Relaxed structures from a DFT study of a C dangling bond (backed by three Si) near the interface of nitrided SiO2 on 4H-SiC(11-20)

They can include metastable forms and reference structures, such as a clean host or a free molecule. Learned potentials proposed many of the starting structures, and made any amorphous part.

A reaction's end (C68H5N12O60Si107, net moment 1 μB), relaxed in HSE06:
252
Lattice="10.6618 0 0 0 10.0772 0 0.2082 1.0451 27.3764" pbc="T T T"
Si 2.637 0.166 0.619
C 2.722 2.127 0.589
Si 8.03 0.419 0.739
Si 0.95 2.879 0.662
Si 9.952 5.385 0.699
Si 6.191 7.799 0.727
Si 6.259 2.846 0.804
Si 4.588 5.277 0.807
Si 0.94 7.84 0.792
C 6.379 9.641 0.845
N 7.848 2.156 0.933
N 0.874 4.64 0.876
N 6.208 4.597 0.924
N 4.624 7.027 0.933
N 10.016 7.132 0.922
N 1.01 9.601 0.877
C 8.935 4.665 2.14
C 3.619 9.654 2.146
Si 0.082 0.236 2.192
Si 5.368 0.266 2.228
C 0.039 2.125 2.152
Si 3.578 2.74 2.222
Si 8.91 2.776 2.197
C 3.579 4.636 2.243
Si 1.817 5.269 2.223
Si 7.164 5.275 2.219
C 1.877 7.15 2.239
C 7.208 7.161 2.172
Si 3.648 7.747 2.229
Si 8.983 7.795 2.197
C 8.97 9.699 2.174
C 5.343 2.143 2.267
Si 2.719 0.215 3.727
Si 8.069 0.245 3.746
C 2.69 2.113 3.744
Si 0.916 2.749 3.738
Si 9.821 5.281 3.739
Si 6.3 7.794 3.746
C 8.061 2.147 3.765
Si 6.27 2.763 3.78
C 0.933 4.641 3.764
C 6.283 4.655 3.777
Si 4.494 5.27 3.779
C 4.52 7.171 3.783
C 9.832 7.181 3.764
Si 0.958 7.79 3.768
C 0.941 9.683 3.758
C 6.287 9.686 3.755
Si 0.059 0.237 5.295
Si 5.392 0.237 5.29
C 0.047 2.13 5.287
C 5.378 2.131 5.302
Si 3.597 2.747 5.287
Si 8.937 2.758 5.301
C 3.603 4.637 5.303
C 8.938 4.648 5.284
Si 1.826 5.27 5.297
Si 7.165 5.28 5.303
C 1.843 7.167 5.299
C 7.177 7.173 5.287
Si 3.621 7.793 5.303
Si 8.95 7.797 5.296
C 3.614 9.682 5.277
C 8.945 9.686 5.288
C 2.713 2.13 6.829
C 8.045 2.134 6.836
Si 0.938 2.754 6.825
Si 6.268 2.758 6.832
C 0.94 4.642 6.831
C 6.273 4.647 6.835
Si 4.496 5.274 6.834
Si 9.83 5.277 6.823
C 4.505 7.17 6.837
C 9.838 7.171 6.827
Si 0.951 7.794 6.828
Si 6.281 7.796 6.821
C 0.947 9.682 6.835
C 6.277 9.684 6.824
Si 2.72 10.314 6.823
Si 8.054 10.317 6.826
C 7.173 7.172 8.35
C 5.377 2.134 8.359
C 10.711 2.13 8.362
Si 3.602 2.756 8.369
Si 8.935 2.755 8.371
C 3.605 4.645 8.366
C 8.938 4.644 8.36
Si 1.83 5.275 8.363
Si 7.165 5.279 8.364
C 1.841 7.169 8.356
Si 3.616 7.796 8.368
Si 8.948 7.795 8.358
C 3.61 9.685 8.363
C 8.944 9.684 8.362
Si 5.386 10.318 8.355
Si 10.719 10.314 8.375
C 2.709 2.132 9.913
C 8.04 2.132 9.909
Si 0.931 2.75 9.902
Si 6.265 2.76 9.89
C 0.938 4.639 9.895
C 6.273 4.649 9.897
Si 4.499 5.278 9.896
Si 9.824 5.272 9.898
C 4.513 7.175 9.902
C 9.842 7.167 9.886
Si 0.957 7.792 9.889
Si 6.288 7.798 9.882
C 0.948 9.681 9.923
C 6.279 9.686 9.881
Si 2.723 10.313 9.908
Si 8.056 10.316 9.898
C 5.38 2.145 11.418
C 10.701 2.125 11.435
C 8.923 4.637 11.44
C 3.618 4.654 11.429
Si 1.834 5.264 11.423
Si 7.151 5.283 11.432
C 1.853 7.171 11.407
C 7.181 7.179 11.407
Si 3.633 7.796 11.443
Si 8.967 7.797 11.417
C 8.941 9.689 11.436
Si 5.399 10.321 11.41
Si 8.918 2.743 11.457
Si 3.591 2.761 11.453
C 3.613 9.693 11.45
Si 10.718 10.306 11.473
Si 9.844 5.281 12.946
C 9.893 7.168 12.942
C 6.296 9.69 12.946
C 2.663 2.141 13.03
C 8.017 2.124 13.032
Si 0.888 2.717 13
Si 6.248 2.768 12.97
C 0.929 4.621 12.964
C 6.265 4.658 13.007
Si 4.48 5.287 12.986
C 4.557 7.169 13.004
Si 0.999 7.786 12.959
Si 6.323 7.795 12.962
Si 2.707 10.334 12.995
Si 8.073 10.296 13.002
C 0.952 9.675 13.072
N 5.219 2.139 14.241
N 2.018 7.102 14.218
N 10.571 2.001 14.309
N 3.488 4.622 14.295
N 7.33 7.136 14.255
N 9.013 9.576 14.335
Si 1.881 5.37 14.392
Si 8.94 7.815 14.415
Si 5.346 10.455 14.36
Si 8.992 2.765 14.522
Si 3.64 2.872 14.457
C 8.998 4.668 14.532
Si 7.243 5.381 14.451
Si 3.589 7.819 14.463
C 3.65 9.684 14.468
Si 10.598 10.329 14.557
H 3.141 10.039 15.373
O 6.338 10.12 15.579
O 0.916 5.16 15.708
O 9.646 7.113 15.724
H 8.417 2.274 15.791
O 6.462 4.943 15.795
Si 9.98 5.507 15.897
O 4.172 7.318 15.891
O 3.146 2.526 15.986
O 0.438 9.911 16.079
O 4.151 4.68 17.108
Si 5.731 5.051 17.211
Si 6.372 10.013 17.16
Si 3.329 3.324 17.402
O 9.54 5.079 17.392
Si 4.619 7.589 17.415
O 5.112 9.114 17.605
O 7.743 9.332 17.601
Si 0.526 9.976 17.714
O 6.388 1.407 17.772
O 5.821 6.563 17.756
O 0.407 1.445 18.13
O 1.898 3.578 18.075
O 6.4 3.997 18.227
O 1.936 9.42 18.276
O 3.403 7.323 18.44
O 4.212 2.513 18.5
O 10.057 9.165 18.556
Si 5.818 2.571 18.703
Si 0.934 2.675 19.009
Si 9.861 5.032 18.972
Si 8.511 9.294 19.013
O 0.428 6.034 19.32
Si 2.734 8.486 19.336
O 10.297 3.541 19.409
O 7.891 8.037 19.81
O 8.607 5.506 19.888
O 8.253 10.602 19.941
O 3.946 9.266 20.058
O 6.298 2.345 20.21
O 1.774 2.204 20.299
O 1.783 7.886 20.501
Si 0.653 6.772 20.746
Si 8.429 6.867 20.767
Si 7.192 1.219 20.954
O 9.898 7.391 21.234
O 6.129 10.161 21.433
Si 4.551 9.777 21.459
O 3.719 1.035 21.775
Si 2.338 1.844 21.752
O 1.023 5.699 21.905
O 7.464 6.624 22.029
O 8.035 1.977 22.113
O 1.177 0.978 22.488
O 4.307 8.61 22.549
O 2.675 3.151 22.651
O 9.663 4.121 22.656
O 6.993 4.231 22.95
Si 8.308 3.281 23.041
Si 10.83 5.151 23.17
Si 6.839 5.81 23.295
O 5.308 6.33 23.556
H 5.158 1.944 23.799
Si 4.941 7.904 23.849
O 10.183 6.362 23.992
O 6.395 8.547 24.074
Si 1.023 10.847 24.083
Si 2.316 3.39 24.21
O 1.191 4.527 24.24
H 5.572 1.566 24.287
O 10.136 10.73 24.45
O 1.901 9.59 24.544
O 8.568 2.779 24.564
O 7.693 5.994 24.669
O 1.651 2.058 24.833
O 3.579 3.768 25.121
Si 9.1 6.659 25.131
O 4.003 8.235 25.139
O 8.885 8.256 25.074
O 7.572 10.518 25.058
Si 8.896 1.34 25.206
Si 7.431 8.932 25.221
Si 2.847 9.178 25.785
Si 4.041 3.99 26.647
O 9.539 6.127 26.596
O 6.895 8.395 26.639
O 3.387 10.489 26.636
O 9.178 1.348 26.791
H 0.42 3.618 26.802
O 1.89 8.373 26.813
O 5.59 3.467 26.857
O 4.114 5.615 26.877

A reaction's end (C68H5N12O60Si107, net moment 1 μB), relaxed in HSE06:
252
Lattice="10.6618 0 0 0 10.0772 0 0.2082 1.0451 27.3764" pbc="T T T"
Si 2.631 0.168 0.623
C 2.72 2.13 0.587
Si 8.012 0.404 0.747
Si 0.948 2.881 0.662
Si 9.951 5.386 0.7
Si 6.199 7.814 0.734
C 6.301 9.688 0.723
Si 6.26 2.852 0.808
Si 4.589 5.284 0.806
Si 0.937 7.841 0.792
N 7.844 2.15 0.936
N 0.873 4.641 0.876
N 6.209 4.602 0.924
N 4.629 7.034 0.933
N 10.014 7.133 0.923
N 1.005 9.603 0.876
C 8.932 4.666 2.14
C 3.618 9.656 2.146
Si 0.074 0.237 2.191
Si 5.374 0.261 2.219
C 0.037 2.126 2.151
Si 3.578 2.742 2.222
Si 8.907 2.775 2.195
C 3.579 4.639 2.241
Si 1.816 5.271 2.223
Si 7.163 5.282 2.218
C 1.877 7.151 2.237
C 7.207 7.169 2.171
Si 3.648 7.75 2.228
Si 8.982 7.796 2.199
C 8.961 9.699 2.173
C 5.342 2.143 2.266
Si 2.717 0.216 3.725
Si 8.067 0.246 3.747
C 2.689 2.115 3.743
Si 0.914 2.75 3.737
Si 9.82 5.281 3.739
Si 6.299 7.796 3.747
C 6.286 9.688 3.743
C 8.06 2.149 3.766
Si 6.269 2.765 3.778
C 0.932 4.642 3.763
C 6.283 4.658 3.775
Si 4.493 5.272 3.778
C 4.519 7.173 3.782
C 9.832 7.182 3.764
Si 0.957 7.792 3.768
C 0.937 9.684 3.756
Si 0.058 0.238 5.294
Si 5.392 0.237 5.283
C 0.046 2.131 5.287
C 5.377 2.132 5.3
Si 3.596 2.748 5.286
Si 8.936 2.76 5.301
C 3.602 4.638 5.302
C 8.937 4.649 5.283
Si 1.826 5.271 5.296
Si 7.164 5.282 5.302
C 1.842 7.168 5.298
C 7.176 7.175 5.286
Si 3.62 7.795 5.302
Si 8.95 7.798 5.296
C 3.613 9.684 5.275
C 8.944 9.687 5.287
C 2.713 2.131 6.828
C 8.044 2.135 6.835
Si 0.938 2.755 6.824
Si 6.268 2.759 6.831
C 0.94 4.643 6.83
C 6.272 4.648 6.834
Si 4.496 5.275 6.833
Si 9.83 5.279 6.823
C 4.505 7.171 6.836
C 9.837 7.172 6.827
Si 0.95 7.795 6.828
Si 6.28 7.797 6.82
C 0.946 9.683 6.834
C 6.276 9.685 6.819
Si 2.72 10.315 6.821
Si 8.053 10.318 6.825
C 7.172 7.173 8.349
C 5.377 2.135 8.358
C 10.71 2.13 8.361
Si 3.602 2.757 8.368
Si 8.935 2.756 8.371
C 3.605 4.646 8.365
C 8.938 4.645 8.36
Si 1.83 5.276 8.362
Si 7.164 5.28 8.363
C 1.841 7.17 8.356
Si 3.615 7.797 8.368
Si 8.947 7.795 8.357
C 3.609 9.686 8.362
C 8.944 9.685 8.361
Si 5.386 10.318 8.352
Si 10.719 10.315 8.374
C 2.709 2.132 9.912
C 8.04 2.133 9.908
Si 0.931 2.751 9.901
Si 6.264 2.761 9.889
C 0.937 4.64 9.895
C 6.272 4.649 9.896
Si 4.499 5.279 9.895
Si 9.824 5.272 9.897
C 4.512 7.175 9.902
C 9.841 7.168 9.886
Si 0.957 7.792 9.888
Si 6.287 7.799 9.882
C 0.947 9.682 9.922
C 6.279 9.686 9.879
Si 2.722 10.314 9.907
Si 8.055 10.317 9.898
C 5.379 2.145 11.417
C 10.701 2.126 11.434
C 8.923 4.638 11.44
C 3.618 4.654 11.429
Si 1.833 5.265 11.422
Si 7.151 5.284 11.432
C 1.853 7.172 11.406
C 7.181 7.18 11.407
Si 3.633 7.796 11.443
Si 8.966 7.797 11.417
C 3.612 9.693 11.45
C 8.941 9.689 11.436
Si 5.399 10.322 11.409
Si 8.918 2.743 11.457
Si 3.591 2.762 11.452
Si 10.718 10.306 11.473
Si 9.844 5.282 12.946
C 9.893 7.168 12.943
C 6.296 9.69 12.945
C 2.663 2.142 13.03
C 8.017 2.124 13.031
Si 0.888 2.717 12.999
Si 6.248 2.768 12.969
C 0.929 4.621 12.964
C 6.265 4.659 13.007
Si 4.48 5.287 12.986
C 4.557 7.169 13.005
Si 0.999 7.787 12.959
Si 6.322 7.795 12.962
Si 2.706 10.335 12.994
Si 8.073 10.297 13.002
C 0.952 9.675 13.072
N 5.219 2.139 14.241
N 2.018 7.102 14.218
N 10.571 2.001 14.309
N 3.488 4.623 14.295
N 7.33 7.136 14.255
N 9.013 9.576 14.335
Si 1.881 5.37 14.392
Si 8.939 7.814 14.416
Si 5.346 10.455 14.36
Si 8.992 2.765 14.522
Si 3.641 2.873 14.457
C 8.999 4.668 14.532
Si 7.243 5.381 14.451
Si 3.589 7.82 14.463
C 3.65 9.685 14.468
Si 10.598 10.329 14.557
H 3.142 10.04 15.373
O 6.337 10.119 15.58
O 0.916 5.16 15.708
O 9.645 7.112 15.725
H 8.416 2.273 15.791
O 6.463 4.943 15.796
Si 9.98 5.506 15.898
O 4.169 7.32 15.894
O 3.147 2.526 15.986
O 0.437 9.91 16.08
O 4.153 4.68 17.109
Si 5.732 5.052 17.212
Si 6.373 10.013 17.161
Si 3.332 3.323 17.402
O 9.543 5.076 17.394
Si 4.619 7.591 17.417
O 5.112 9.116 17.609
O 7.742 9.33 17.604
Si 0.525 9.975 17.715
O 6.393 1.408 17.771
O 5.822 6.565 17.755
O 0.408 1.444 18.131
O 1.901 3.576 18.076
O 6.401 3.999 18.228
O 1.935 9.418 18.277
O 3.407 7.325 18.447
O 4.215 2.512 18.499
O 10.057 9.165 18.558
Si 5.821 2.571 18.703
Si 0.939 2.673 19.011
Si 9.865 5.03 18.974
Si 8.51 9.292 19.015
O 0.43 6.035 19.321
Si 2.734 8.488 19.34
O 10.303 3.541 19.414
O 7.891 8.033 19.811
O 8.61 5.503 19.89
O 8.252 10.598 19.945
O 3.942 9.274 20.064
O 6.3 2.342 20.211
O 1.783 2.196 20.298
O 1.783 7.887 20.505
Si 0.654 6.771 20.748
Si 8.429 6.863 20.769
Si 7.191 1.218 20.958
O 9.897 7.388 21.237
O 6.128 10.163 21.444
Si 4.551 9.776 21.467
O 3.722 1.034 21.796
Si 2.341 1.845 21.755
O 1.024 5.697 21.906
O 7.463 6.617 22.03
O 8.034 1.975 22.118
O 1.176 0.983 22.49
O 2.674 3.158 22.646
O 4.309 8.603 22.55
O 9.668 4.117 22.662
Si 8.311 3.279 23.046
O 6.992 4.226 22.957
Si 10.835 5.148 23.173
Si 6.839 5.805 23.298
O 5.307 6.324 23.559
Si 4.94 7.897 23.852
O 10.186 6.359 23.994
O 6.394 8.536 24.08
Si 1.027 10.851 24.085
Si 2.325 3.392 24.207
O 1.2 4.53 24.242
H 5.112 1.449 24.289
O 1.904 9.592 24.543
O 10.141 10.735 24.459
O 8.567 2.779 24.57
O 7.695 5.991 24.67
O 1.662 2.06 24.832
O 7.571 10.514 25.039
O 3.593 3.765 25.116
Si 9.101 6.657 25.131
O 4.002 8.233 25.141
O 8.889 8.255 25.069
Si 8.894 1.337 25.21
Si 7.435 8.929 25.221
Si 2.846 9.178 25.786
Si 4.04 3.998 26.647
O 9.539 6.127 26.597
O 6.91 8.402 26.646
O 3.385 10.49 26.638
O 9.162 1.337 26.796
H 0.418 3.618 26.801
O 1.886 8.374 26.812
O 5.589 3.477 26.856
O 4.112 5.622 26.876
H 5.971 11.079 27.209
